Relaxed structures from a DFT study of W on Al's site in InAl7N8 (Cm)

They can include metastable forms and reference structures, such as a clean host or a free molecule. Learned potentials proposed many of the starting structures, and made any amorphous part.

A periodic cell (Al27In4N32W, charge -2, atomic moments summing to 0.9 μB), relaxed in r2SCAN:
64
Lattice="-5.0701 6.3149 5.4776 5.0701 6.3149 -5.4776 -5.1002 6.3149 -5.4806" pbc="T T T"
Al 0.013 11.01 -8.174
N -0.712 9.44 -7.439
Al -2.594 9.465 -7.303
Al -2.473 12.636 -7.302
Al -2.954 15.803 -7.285
N -0.585 12.485 -7.237
In 0.001 9.497 -5.477
N 2.111 9.476 -5.454
N -2.967 12.652 -5.477
In -5.023 6.326 -5.426
N 1.929 6.301 -5.435
Al -5.081 9.478 -5.404
N -3.131 9.473 -5.449
N -3.271 15.77 -5.408
N -0.641 7.759 -4.516
Al -2.515 7.864 -4.534
Al 2.518 7.888 -4.512
N -5.781 8.005 -4.523
N -5.737 10.965 -4.472
Al -2.513 11.08 -4.537
N -0.659 11.19 -4.482
Al -2.55 14.22 -4.503
N -5.716 14.267 -4.43
N -5.711 17.289 -4.422
N -3.052 7.821 -2.768
N -3.143 4.677 -2.711
Al 0.005 4.723 -2.737
N 1.913 4.746 -2.695
Al -0.104 7.847 -2.742
N 1.812 7.838 -2.726
Al -5.013 11.021 -2.727
N -3.096 11.125 -2.74
Al -0.104 11.092 -2.722
Al -5.067 14.203 -2.701
N -3.167 14.236 -2.677
W -5.283 8.33 -2.469
N -0.715 6.264 -1.972
N -6.25 9.795 -1.964
N -0.698 12.639 -1.885
Al -2.465 3.152 -1.801
N -0.548 3.157 -1.785
Al -2.611 6.294 -1.833
Al -2.701 9.434 -1.83
N -0.586 9.463 -1.825
Al -7.56 12.578 -1.837
N -5.628 12.621 -1.822
Al -2.565 12.656 -1.796
N -3.113 6.314 0.043
In 0.033 6.31 -0.036
Al -5.075 6.387 0.016
In -4.922 9.365 -0.023
N -7.991 12.59 -0.006
Al -5.089 12.58 0.023
N -2.744 9.485 0.103
Al -0.147 9.468 0.066
Al -7.586 10.997 0.941
Al -2.528 4.738 0.98
Al -2.482 7.872 0.99
N -5.692 11.081 0.982
Al -2.478 11.07 0.998
N -5.763 7.774 1.12
N -3.294 4.801 2.731
Al -5.065 7.866 2.81
N -3.146 7.858 2.794

A periodic cell (Al27In4N32W, charge -2, atomic moments summing to 2.4 μB), relaxed in r2SCAN:
64
Lattice="-5.0701 6.3149 5.4776 5.0701 6.3149 -5.4776 -5.1002 6.3149 -5.4806" pbc="T T T"
Al 0.007 11 -8.184
N -0.724 9.44 -7.439
Al -2.605 9.466 -7.3
Al -2.523 12.609 -7.284
Al -2.829 15.82 -7.304
N -0.628 12.448 -7.219
In -0.016 9.517 -5.477
N 2.084 9.494 -5.453
N -2.973 12.644 -5.456
N 1.921 6.309 -5.427
In -5.048 6.367 -5.408
Al -5.104 9.494 -5.428
N -3.141 9.471 -5.444
N -3.242 15.777 -5.424
N -5.818 8.06 -4.559
N -0.627 7.769 -4.515
Al -2.499 7.868 -4.54
Al 2.517 7.913 -4.505
N -5.734 10.99 -4.508
Al -2.542 11.067 -4.509
N -0.682 11.194 -4.454
Al -2.552 14.223 -4.501
N -5.719 14.291 -4.433
N -5.708 17.301 -4.428
Al 0 4.712 -2.761
N -3.148 4.685 -2.707
N 1.903 4.742 -2.691
N -2.964 7.827 -2.75
N 1.839 7.842 -2.7
Al -0.081 7.858 -2.738
Al -5.102 11.054 -2.749
N -3.172 11.065 -2.706
Al -0.089 11.093 -2.704
Al -5.079 14.21 -2.702
N -3.179 14.227 -2.676
W -5.087 8.078 -2.443
N -6.153 9.72 -2.112
N -0.69 6.261 -1.986
N -0.721 12.636 -1.889
Al -2.479 3.148 -1.794
N -0.563 3.165 -1.803
Al -2.571 6.277 -1.813
Al -2.615 9.427 -1.77
N -0.59 9.47 -1.813
Al -7.586 12.604 -1.827
N -5.658 12.641 -1.821
Al -2.591 12.634 -1.79
In -4.965 9.364 -0.116
In 0.03 6.339 -0.041
Al -5.081 6.386 0.043
N -8.008 12.605 0.002
Al -5.089 12.586 0.022
N -3.108 6.309 0.056
N -2.758 9.502 0.128
Al -0.116 9.485 0.062
Al -7.588 11.009 0.938
Al -2.52 4.732 0.998
Al -2.494 7.888 0.996
N -5.697 11.078 0.959
Al -2.482 11.078 1.003
N -5.772 7.79 1.109
N -3.285 4.812 2.753
Al -5.088 7.87 2.803
N -3.166 7.868 2.798

A periodic cell (Al27In4N32W, atomic moments summing to 2.4 μB), relaxed in r2SCAN:
64
Lattice="-5.0701 6.3149 5.4776 5.0701 6.3149 -5.4776 -5.1002 6.3149 -5.4806" pbc="T T T"
Al -0.025 10.959 -8.204
N -0.743 9.439 -7.425
Al -2.625 9.465 -7.304
Al -2.582 12.582 -7.277
Al -2.707 15.82 -7.288
N -0.673 12.44 -7.215
In -5.078 6.338 -5.455
N -2.966 6.314 -5.465
Al -5.107 9.502 -5.451
In -0.005 9.504 -5.477
N 2.099 9.483 -5.456
Al -0.025 6.301 -5.443
N 1.922 6.318 -5.435
N -3.157 9.477 -5.449
N -2.999 12.633 -5.448
Al -5.128 15.795 -5.425
N -3.185 15.789 -5.43
Al -2.5 7.896 -4.56
N -0.632 7.785 -4.478
Al 2.525 7.905 -4.518
N -5.77 8.05 -4.5
N -5.739 10.966 -4.477
Al -2.542 11.058 -4.512
Al -2.559 14.209 -4.502
N -5.751 14.325 -4.453
N -5.748 17.268 -4.458
N -0.672 11.176 -4.442
N -3.182 4.717 -2.704
Al -0.023 4.734 -2.74
N 1.881 4.733 -2.713
N -3.029 7.909 -2.733
Al -0.016 7.87 -2.726
N 1.915 7.867 -2.691
N -3.186 11.032 -2.697
Al -5.098 11.099 -2.743
Al -0.027 11.088 -2.71
Al -5.1 14.219 -2.713
N -3.193 14.227 -2.691
W -5.067 7.879 -2.492
N -0.699 6.301 -1.971
N -5.922 9.627 -1.979
N -0.72 12.632 -1.923
Al -2.499 3.154 -1.807
N -0.583 3.166 -1.807
Al -2.576 6.296 -1.796
Al -2.467 9.491 -1.794
N -0.549 9.477 -1.805
Al -7.592 12.633 -1.823
N -5.671 12.648 -1.811
Al -2.602 12.636 -1.805
In 0 6.338 -0.012
In -5.053 9.405 -0.039
N -2.927 9.487 0.029
Al -5.087 6.348 0.064
N -3.126 6.307 0.053
Al -2.52 4.734 0.974
Al -2.527 7.899 0.969
Al -7.601 11.046 0.956
N -5.722 11.13 0.988
Al -2.529 11.059 0.969
N -5.768 7.781 1.072
N -3.198 4.778 2.768
Al -5.095 7.879 2.787
N -3.179 7.875 2.775

A periodic cell (Al27In4N32W, charge +2, atomic moments summing to 0.9 μB), relaxed in r2SCAN:
64
Lattice="-5.0701 6.3149 5.4776 5.0701 6.3149 -5.4776 -5.1002 6.3149 -5.4806" pbc="T T T"
Al -0.017 10.968 -8.228
N -0.742 9.463 -7.439
Al -2.624 9.466 -7.321
Al -2.583 12.6 -7.294
N -0.592 12.578 -7.255
Al -2.719 15.815 -7.291
N -2.983 6.32 -5.481
Al -0.034 6.32 -5.453
N 1.918 6.312 -5.461
N -3.163 9.472 -5.46
In 0.004 9.481 -5.497
N 2.12 9.475 -5.478
N -2.979 12.626 -5.474
In -5.094 12.65 -5.485
Al -0.011 12.615 -5.366
Al -5.125 15.788 -5.435
N -3.175 15.794 -5.447
Al -2.517 7.891 -4.581
Al 2.464 7.89 -4.553
N -0.655 7.79 -4.469
N -5.771 8.047 -4.508
N -5.748 10.942 -4.471
Al -2.549 11.051 -4.526
N -0.677 11.148 -4.458
Al -2.559 14.209 -4.527
N -5.759 14.328 -4.466
N -5.762 17.276 -4.473
N -3.189 4.717 -2.718
Al -0.024 4.758 -2.741
N 1.891 4.751 -2.721
W -5.162 7.901 -2.705
N -3.194 7.901 -2.727
Al -0.015 7.879 -2.728
N 1.932 7.873 -2.713
N -3.186 11.028 -2.714
Al -5.082 11.108 -2.748
Al -0.024 11.075 -2.727
Al -5.104 14.228 -2.728
N -3.192 14.228 -2.722
N -0.715 6.32 -1.97
N -5.856 9.531 -1.975
N -0.728 12.647 -1.974
Al -2.502 3.148 -1.837
N -0.583 3.168 -1.836
Al -2.578 6.262 -1.803
Al -2.474 9.509 -1.807
N -0.565 9.475 -1.813
Al -7.59 12.642 -1.842
N -5.671 12.642 -1.816
Al -2.614 12.641 -1.837
Al 0.011 3.223 -0.025
N -3.149 6.313 0.026
In -5.062 9.484 0.025
N -2.963 9.474 -0.002
Al -7.623 11.057 0.948
Al -2.529 4.732 0.958
N -5.747 7.79 0.998
Al -2.53 7.897 0.957
Al -2.54 11.056 0.952
N -5.748 11.171 0.994
Al -5.087 7.889 2.745
N -3.181 4.768 2.759
N -3.18 7.879 2.755
In -5.046 6.288 5.428

A periodic cell (Al27In4N32W, charge -1, atomic moments summing to 1.7 μB), relaxed in r2SCAN:
64
Lattice="-5.0701 6.3149 5.4776 5.0701 6.3149 -5.4776 -5.1002 6.3149 -5.4806" pbc="T T T"
Al -0.028 11.038 -8.206
Al -2.618 9.479 -7.385
N -0.725 9.477 -7.449
Al 2.519 9.461 -7.306
Al -2.524 12.609 -7.29
N -0.614 12.612 -7.285
Al -2.631 15.781 -7.286
N -3.403 9.746 -5.626
In -4.99 6.35 -5.462
N 1.908 6.298 -5.457
N 2.073 9.462 -5.469
In -5.061 12.601 -5.464
In -0.091 9.434 -5.433
N -2.954 12.624 -5.448
N -3.167 15.748 -5.436
Al -5.112 15.787 -5.436
W -2.724 8.244 -4.679
Al 2.478 7.872 -4.511
Al -2.476 11.063 -4.465
Al -2.536 14.197 -4.518
N -5.742 14.309 -4.468
N -5.734 17.276 -4.477
N -0.601 7.682 -4.44
N -5.812 7.998 -4.449
N -5.821 10.953 -4.449
N -0.597 11.213 -4.449
N 1.905 4.759 -2.757
N -3.19 4.705 -2.711
Al -0.013 4.738 -2.727
Al -5.139 7.895 -2.706
Al -0.02 7.854 -2.711
N 1.898 7.86 -2.68
Al -5.116 11.028 -2.727
N -3.206 11.061 -2.691
Al 0.001 11.072 -2.698
Al -5.101 14.217 -2.721
N -3.191 14.214 -2.714
N -3.248 7.865 -2.601
N -5.815 9.469 -1.953
N -0.71 6.288 -1.935
Al -2.47 9.452 -1.901
N -0.71 12.631 -1.926
N -0.645 3.147 -1.849
Al -2.599 6.292 -1.823
N -0.551 9.465 -1.807
Al -7.567 12.623 -1.825
N -5.658 12.623 -1.834
Al -2.604 12.633 -1.804
Al -0.206 3.179 0.004
Al -5.079 6.329 0.028
N -3.144 6.308 0.027
In -5.019 9.444 -0.025
N -2.915 9.473 -0.024
N -7.967 12.48 -0.022
Al -5.128 12.577 0.03
Al -2.515 7.888 0.924
Al -2.511 11.058 0.923
Al -2.588 4.732 0.965
N -5.73 7.782 1.009
Al -7.585 10.993 0.967
N -5.712 11.097 1.015
N -3.177 7.871 2.73
N -3.171 4.744 2.776
Al -5.097 7.868 2.755

A periodic cell (Al27In4N32W, charge -1, atomic moments summing to 1.7 μB), relaxed in r2SCAN:
64
Lattice="-5.0701 6.3149 5.4776 5.0701 6.3149 -5.4776 -5.1002 6.3149 -5.4806" pbc="T T T"
Al -0.024 11.069 -8.233
N -0.726 9.494 -7.48
Al -2.61 9.532 -7.414
N -0.608 12.641 -7.305
Al -2.523 12.652 -7.317
Al -2.628 15.801 -7.319
N -3.26 9.729 -5.631
In -4.971 6.438 -5.464
In -0.092 9.455 -5.477
N 2.034 9.491 -5.509
In -5.068 12.622 -5.491
N -2.962 12.672 -5.479
Al -5.099 15.826 -5.459
N -3.155 15.787 -5.463
W -2.823 8.102 -4.566
N -0.623 7.714 -4.473
Al 2.403 7.895 -4.54
N -5.787 10.948 -4.49
Al -2.509 11.107 -4.528
N -0.641 11.2 -4.475
Al -2.528 14.233 -4.542
N -5.734 14.341 -4.501
N -5.716 17.324 -4.51
N -5.944 8.026 -4.445
N 1.91 4.8 -2.775
Al -5.143 7.931 -2.762
Al -5.095 11.035 -2.766
Al -5.085 14.241 -2.758
N -3.18 4.739 -2.738
Al -0.007 4.755 -2.733
Al -0.04 7.878 -2.73
N 1.863 7.889 -2.695
N -3.179 11.061 -2.733
Al -0.005 11.094 -2.725
N -3.177 14.244 -2.741
N -3.235 7.922 -2.541
N -0.718 6.309 -1.959
N -5.811 9.499 -1.97
Al -7.546 12.622 -1.904
N -5.639 12.639 -1.893
N -0.699 12.647 -1.939
Al -2.526 3.171 -1.844
N -0.614 3.162 -1.838
Al -2.597 6.309 -1.813
Al -2.46 9.504 -1.85
N -0.554 9.496 -1.825
Al -2.597 12.654 -1.833
N -7.885 12.512 -0.103
Al -0.087 3.134 0.028
Al -5.087 6.334 0.013
N -3.144 6.323 0.028
In -5.02 9.458 -0.043
N -2.914 9.509 -0.006
Al -5.163 12.587 -0.006
N -3.192 12.628 -0.022
Al -2.56 4.726 0.93
Al -2.508 7.915 0.917
Al -7.57 11.026 0.935
Al -2.504 11.108 0.907
N -5.72 7.794 0.997
N -5.703 11.109 1.01
N -3.171 4.756 2.73
N -3.158 7.9 2.727
Al -5.086 7.888 2.75

A periodic cell (Al27In4N32W, charge -1), relaxed in r2SCAN:
64
Lattice="-5.0701 6.3149 5.4776 5.0701 6.3149 -5.4776 -5.1002 6.3149 -5.4806" pbc="T T T"
Al -0.026 11.057 -8.224
N -0.724 9.476 -7.462
Al -2.608 9.5 -7.343
Al -2.534 12.635 -7.301
N -0.621 12.616 -7.278
Al -2.639 15.782 -7.31
N 1.85 6.324 -5.455
In -4.942 6.383 -5.457
In -0.082 9.408 -5.468
N 2.046 9.47 -5.49
N -3.242 9.68 -5.532
In -5.083 12.631 -5.479
N -2.977 12.663 -5.47
Al -0.027 12.616 -5.438
Al -5.112 15.81 -5.444
N -3.165 15.753 -5.45
N -0.794 7.724 -4.468
W -2.977 7.899 -4.533
Al 2.492 7.892 -4.532
N -5.782 10.947 -4.489
Al -2.52 11.11 -4.515
N -0.652 11.153 -4.462
Al -2.526 14.208 -4.518
N -5.743 14.333 -4.485
N -5.74 17.298 -4.495
N -5.832 8.091 -4.411
Al -5.092 11.007 -2.76
Al -5.078 14.23 -2.75
N -3.177 4.723 -2.718
Al 0.001 4.733 -2.71
N 1.909 4.773 -2.721
Al -5.141 7.89 -2.698
Al -0.072 7.858 -2.74
N 1.853 7.872 -2.714
N -3.172 11.034 -2.716
Al -0.013 11.073 -2.713
N -3.171 14.23 -2.722
N -3.243 7.957 -2.489
N -0.725 6.291 -1.95
N -5.823 9.48 -1.945
Al -7.523 12.591 -1.926
N -5.615 12.62 -1.921
N -0.716 12.615 -1.922
N -0.611 3.148 -1.824
Al -2.522 3.154 -1.826
Al -2.605 6.303 -1.791
Al -2.463 9.516 -1.778
N -0.563 9.476 -1.814
Al -2.616 12.637 -1.798
N -7.728 12.418 -0.128
Al -0.065 3.16 0.003
N -3.153 6.311 0.046
In -5.027 9.424 -0.021
N -2.93 9.499 0.042
Al -5.279 12.572 0.001
Al -2.554 4.712 0.936
Al -2.529 11.101 0.946
N -5.72 7.76 1.027
Al -2.516 7.905 0.951
Al -7.547 10.964 0.962
N -5.678 11.062 1.045
N -3.178 4.731 2.729
Al -5.081 7.861 2.786
N -3.154 7.877 2.76

A periodic cell (Al27In4N32W, charge -1, atomic moments summing to 3.1 μB), relaxed in r2SCAN:
64
Lattice="-5.0701 6.3149 5.4776 5.0701 6.3149 -5.4776 -5.1002 6.3149 -5.4806" pbc="T T T"
Al -0.028 11.044 -8.21
N -0.716 9.485 -7.468
Al -2.619 9.452 -7.314
Al -2.525 12.607 -7.293
N -0.616 12.614 -7.292
Al -2.634 15.791 -7.288
N -3.37 9.762 -5.591
N 1.942 6.299 -5.459
In -0.048 9.449 -5.481
N 2.094 9.465 -5.466
In -5.07 12.605 -5.467
N -2.966 12.649 -5.456
Al -0.032 12.631 -5.449
Al -5.122 15.778 -5.437
N -3.176 15.757 -5.437
W -2.566 8.108 -4.705
Al 2.516 7.882 -4.512
N -5.752 8.01 -4.469
Al -2.543 11.059 -4.496
N -0.651 11.177 -4.464
Al -2.545 14.206 -4.522
N -5.757 14.305 -4.468
N -5.746 17.256 -4.473
N -0.525 7.699 -4.441
N -5.823 10.961 -4.444
N -3.189 4.708 -2.707
Al -0.01 4.741 -2.73
N 1.902 4.754 -2.746
Al -5.116 7.904 -2.702
Al 0 7.855 -2.691
N 1.914 7.867 -2.688
Al -5.123 11.03 -2.725
N -3.212 11.054 -2.697
Al -0.015 11.063 -2.718
Al -5.106 14.221 -2.725
N -3.193 14.218 -2.714
N -3.251 7.877 -2.555
N -5.823 9.475 -1.958
N -0.721 12.629 -1.959
N -0.714 6.292 -1.939
Al -2.497 9.454 -1.875
Al -2.536 3.15 -1.827
N -0.633 3.151 -1.842
Al -2.609 6.3 -1.811
N -0.565 9.463 -1.809
N -5.657 12.625 -1.822
Al -2.608 12.628 -1.823
Al -7.576 12.654 -1.815
Al -0.141 3.209 0.012
N -3.163 6.299 0.04
In -5.036 9.448 -0.025
N -2.933 9.477 -0.006
N -8.047 12.475 -0.023
In -10.14 12.628 -0.008
Al -5.077 12.579 0.022
Al -2.534 7.888 0.935
Al -2.519 11.044 0.946
Al -2.583 4.737 0.975
N -5.741 7.782 1.003
Al -7.604 10.999 0.97
N -5.726 11.12 1.005
Al -5.101 7.875 2.745
N -3.195 7.873 2.726
N -3.185 4.751 2.777

A periodic cell (Al27In4N32W, charge -3), relaxed in r2SCAN:
64
Lattice="-5.0701 6.3149 5.4776 5.0701 6.3149 -5.4776 -5.1002 6.3149 -5.4806" pbc="T T T"
Al 0.009 11.06 -8.26
N -0.59 9.479 -7.604
Al -2.493 9.312 -7.311
Al 2.475 9.46 -7.303
Al -2.509 12.568 -7.278
N -0.606 12.6 -7.295
Al -2.625 15.793 -7.271
In -0.245 9.451 -5.493
N 2.026 9.468 -5.466
N -3.655 9.829 -5.496
In -5.029 12.521 -5.463
Al -0.049 6.276 -5.434
N 1.911 6.269 -5.436
In -4.98 6.423 -5.446
N -2.921 12.592 -5.434
N -3.157 15.744 -5.421
Al -5.109 15.785 -5.445
W -2.694 8.412 -4.863
Al 2.37 7.868 -4.487
Al -2.52 14.181 -4.527
N -5.713 14.269 -4.518
N -5.714 17.302 -4.521
N -0.514 7.686 -4.418
N -5.931 7.971 -4.407
N -5.913 10.97 -4.406
Al -2.433 11.005 -4.419
N -0.532 11.267 -4.407
Al -5.058 14.193 -2.768
N -3.166 4.716 -2.726
Al 0.014 4.696 -2.703
N 1.941 4.688 -2.711
Al -0.019 7.847 -2.695
Al -5.121 7.895 -2.721
Al -5.135 11.038 -2.719
N -3.224 11.098 -2.659
Al 0.028 11.091 -2.668
N -3.163 14.19 -2.725
N 1.894 7.846 -2.626
N -3.267 7.853 -2.582
Al -2.474 9.437 -1.994
N -0.69 6.262 -1.929
N -5.813 9.468 -1.948
N -0.704 12.65 -1.91
N -0.694 3.128 -1.846
Al -2.589 6.306 -1.847
N -0.543 9.469 -1.811
N -5.646 12.638 -1.825
Al -2.592 12.628 -1.779
Al -7.559 12.752 -1.755
N -2.874 9.475 -0.056
Al -5.063 6.342 0.017
N -3.141 6.298 -0.006
In -4.974 9.455 -0.038
N -7.978 12.489 0.014
Al -0.37 3.157 0.054
Al -2.493 7.873 0.867
Al -2.489 11.03 0.944
Al -2.665 4.743 0.993
N -5.725 7.803 0.985
Al -7.571 11.007 0.966
N -5.691 11.093 1.024
N -3.198 7.854 2.608
Al -5.094 7.875 2.738
N -3.162 4.769 2.829

A periodic cell (Al55In8N64W, charge +3), relaxed in r2SCAN:
128
Lattice="-10.1702 -6.3149 -0.003 10.1702 -6.3149 0.003 0.0301 -6.3149 10.9582" pbc="T T T"
N -2.937 -9.467 0.01
Al -0.167 -9.45 0.014
N 1.935 -9.481 0.025
N -8.082 -6.3 0.015
N -3.168 -6.305 0.029
N 2.125 -6.31 0.006
Al 5.08 -6.3 0.033
N 7.041 -6.323 0.032
N -2.957 -3.171 0.013
Al -0.02 -3.177 0.032
N 1.932 -3.159 0.027
Al -2.554 -11.051 0.965
W 2.481 -11.047 0.958
N -0.625 -10.945 1.014
Al -7.617 -7.98 0.995
N -0.655 -7.99 1.02
Al -2.538 -7.884 0.968
Al 7.636 -7.907 0.978
N -5.759 -7.76 1.006
Al 2.582 -7.801 1.003
N 4.441 -7.784 1.022
N -5.828 -4.826 1.013
N 4.441 -4.844 1.018
Al -2.516 -4.74 0.962
Al 2.561 -4.736 0.962
N -0.651 -4.63 1.018
N -0.647 -1.716 1.027
N -3.163 -11.069 2.767
Al 5.107 -11.056 2.844
Al -0.123 -11.039 2.791
N 1.904 -11.041 2.764
N -8.265 -7.917 2.768
Al -5.088 -7.876 2.76
N -3.183 -7.871 2.761
Al -0.016 -7.899 2.766
N 1.911 -7.911 2.766
Al 5.098 -7.862 2.771
N 6.999 -7.881 2.772
N -3.19 -4.752 2.754
Al 5.084 -4.751 2.765
Al -0.003 -4.722 2.761
N 1.913 -4.719 2.761
Al -0.015 -1.612 2.774
N -0.711 -9.461 3.528
N -5.805 -6.304 3.515
N 4.377 -6.313 3.525
N -0.71 -3.167 3.525
Al 2.504 -12.711 3.72
Al -2.505 -12.637 3.668
N -0.57 -12.637 3.669
Al -7.573 -9.493 3.666
N -5.656 -9.466 3.659
Al -2.611 -9.464 3.665
N 4.51 -9.465 3.669
Al 7.58 -9.471 3.667
Al 2.622 -9.384 3.721
Al -2.489 -6.318 3.659
N -0.572 -6.314 3.663
Al 2.491 -6.296 3.669
In -5.064 -12.629 5.48
N -2.956 -12.631 5.489
Al -0.025 -12.632 5.532
N 1.933 -12.627 5.514
N -8.044 -9.469 5.485
Al -5.095 -9.473 5.515
N -3.148 -9.473 5.507
In 0.002 -9.473 5.492
N 2.118 -9.477 5.496
Al 5.087 -9.469 5.542
N 7.024 -9.473 5.508
In -5.058 -6.318 5.491
N -2.956 -6.315 5.481
Al -0.018 -6.315 5.515
N 1.938 -6.319 5.508
In 0.014 -3.159 5.479
Al -2.526 -14.208 6.434
Al 2.557 -14.211 6.434
Al -7.611 -11.051 6.41
Al -2.527 -11.052 6.434
Al 2.563 -11.05 6.448
Al 7.645 -11.053 6.433
Al -2.526 -7.894 6.431
Al 2.556 -7.893 6.436
N -0.649 -14.101 6.495
N -0.649 -11.165 6.5
N -5.738 -10.939 6.493
N 4.437 -10.939 6.496
N -5.739 -8.008 6.49
N 4.43 -8.003 6.498
N -0.649 -7.78 6.492
N -0.65 -4.849 6.488
N -3.169 -14.221 8.246
Al -0.002 -14.182 8.229
N 1.917 -14.184 8.246
N -8.255 -11.069 8.238
Al 0.008 -11.071 8.236
N 1.924 -11.071 8.249
Al 10.164 -11.066 8.22
Al -5.067 -11.033 8.219
N -3.166 -11.035 8.247
Al 5.092 -11.033 8.236
N 7.005 -11.033 8.242
Al -5.073 -7.903 8.22
N -3.165 -7.92 8.244
Al -0.001 -7.889 8.224
Al 5.094 -7.922 8.229
N 1.916 -7.88 8.251
Al 2.518 -15.777 9.033
Al -7.556 -12.637 9.034
N -0.693 -12.63 9.006
N -5.784 -9.478 9.001
N 4.396 -9.471 9.011
N -0.694 -6.316 8.975
Al -2.493 -15.786 9.115
N -0.559 -15.787 9.135
Al -2.574 -12.627 9.12
Al 2.62 -12.623 9.131
Al 7.572 -12.632 9.114
Al -2.465 -9.478 9.12
N -0.552 -9.473 9.149
Al 2.51 -9.482 9.13
N -5.661 -12.624 9.15
N 4.539 -12.634 9.15
In 5.176 -15.717 10.909
Al -5.036 -12.688 10.943
In 10.067 -12.671 10.933
In 0.043 -12.62 10.948
In -5.031 -15.79 10.953

A periodic cell (Al55In8N64W, charge +1, atomic moments summing to 1.8 μB), relaxed in r2SCAN:
128
Lattice="-10.1702 -6.3149 -0.003 10.1702 -6.3149 0.003 0.0301 -6.3149 10.9582" pbc="T T T"
N -2.927 -9.48 0.008
Al -0.1 -9.427 0.005
Al -5.1 -6.352 0.013
N -3.162 -6.316 0.025
N 2.121 -6.29 0.006
Al 5.081 -6.315 0.036
N 7.039 -6.314 0.031
N -2.975 -3.162 0.009
Al -0.021 -3.168 0.038
N 1.93 -3.17 0.028
Al -2.506 -11.056 0.958
W 2.376 -11.004 0.973
N -0.577 -10.937 1.015
Al -7.598 -7.953 0.963
N -0.669 -7.988 1.023
Al -2.543 -7.886 0.964
Al 7.634 -7.903 0.965
N -5.73 -7.802 1.012
Al 2.568 -7.821 0.969
N 4.437 -7.784 1.017
N -5.769 -4.89 1.005
N 4.441 -4.855 1.018
Al -2.535 -4.739 0.954
Al 2.561 -4.732 0.961
N -0.661 -4.624 1.019
N -0.656 -1.703 1.022
N -3.154 -11.07 2.758
Al 5.074 -11.075 2.772
Al -0.063 -11.038 2.809
N -8.257 -7.907 2.762
Al -5.087 -7.88 2.76
N -3.18 -7.874 2.767
Al -0.013 -7.903 2.761
N 1.912 -7.912 2.765
Al 5.088 -7.876 2.762
N 6.996 -7.879 2.768
N -3.189 -4.757 2.757
Al 5.092 -4.757 2.76
Al -0.004 -4.719 2.757
N 1.914 -4.716 2.766
Al -0.009 -1.604 2.763
N 1.87 -11.02 2.902
N -0.716 -9.46 3.531
N -5.801 -6.319 3.526
N 4.384 -6.317 3.525
N -0.708 -3.162 3.523
Al 2.497 -12.667 3.711
Al -2.497 -12.639 3.661
N -0.577 -12.642 3.673
Al -7.567 -9.478 3.656
N -5.647 -9.476 3.665
Al -2.603 -9.466 3.66
N 4.517 -9.474 3.668
Al 7.574 -9.477 3.655
Al 2.615 -9.425 3.714
Al -2.491 -6.315 3.654
N -0.57 -6.311 3.665
Al 2.495 -6.305 3.659
In -5.063 -12.628 5.481
N -2.953 -12.629 5.486
Al -0.015 -12.631 5.527
N 1.938 -12.633 5.526
In -10.149 -9.472 5.473
N -8.036 -9.47 5.482
Al -5.089 -9.472 5.519
N -3.141 -9.472 5.507
In 0.019 -9.47 5.486
N 2.129 -9.463 5.511
Al 5.089 -9.475 5.525
N 7.034 -9.474 5.507
In -5.056 -6.317 5.484
N -2.949 -6.316 5.484
Al -0.008 -6.313 5.515
N 1.947 -6.311 5.507
Al -2.523 -14.207 6.432
Al 2.566 -14.209 6.436
Al -2.522 -11.051 6.435
Al 7.653 -11.054 6.435
Al -7.603 -11.047 6.426
Al 2.563 -11.047 6.445
Al -2.52 -7.894 6.435
Al 2.568 -7.889 6.439
N -0.647 -14.097 6.493
N -0.644 -11.162 6.497
N -5.729 -10.937 6.496
N 4.441 -10.939 6.494
N -5.728 -8.007 6.496
N 4.444 -8.009 6.494
N -0.643 -7.777 6.494
N -0.639 -4.848 6.492
N -3.16 -14.228 8.241
Al 0.003 -14.18 8.228
N 1.92 -14.174 8.233
N -8.244 -11.066 8.246
Al 0.009 -11.067 8.239
N 1.925 -11.066 8.248
Al -5.069 -11.032 8.231
N -3.16 -11.032 8.243
Al 5.096 -11.034 8.234
N 7.01 -11.036 8.243
Al -5.072 -7.909 8.235
N -3.16 -7.912 8.245
Al 0.008 -7.881 8.23
N 1.924 -7.883 8.237
Al 5.102 -7.919 8.23
Al 0.007 -4.751 8.229
N -0.694 -12.627 9.005
N -5.782 -9.474 9.006
N 4.4 -9.473 9.009
N -0.689 -6.312 8.992
Al -2.481 -15.788 9.118
N -0.564 -15.783 9.124
Al 2.509 -15.759 9.075
Al -7.54 -12.649 9.074
N -5.634 -12.634 9.13
Al -2.582 -12.629 9.128
Al 2.614 -12.62 9.134
N 4.537 -12.63 9.148
Al 7.59 -12.63 9.128
Al -2.476 -9.474 9.132
N -0.556 -9.47 9.148
Al 2.509 -9.476 9.135
N 1.9 -15.667 10.93
N -8.001 -12.716 10.913
In 0.017 -6.354 10.935
In 0.041 -12.621 10.954
In -5.05 -9.478 10.955
In 5.153 -9.491 10.953
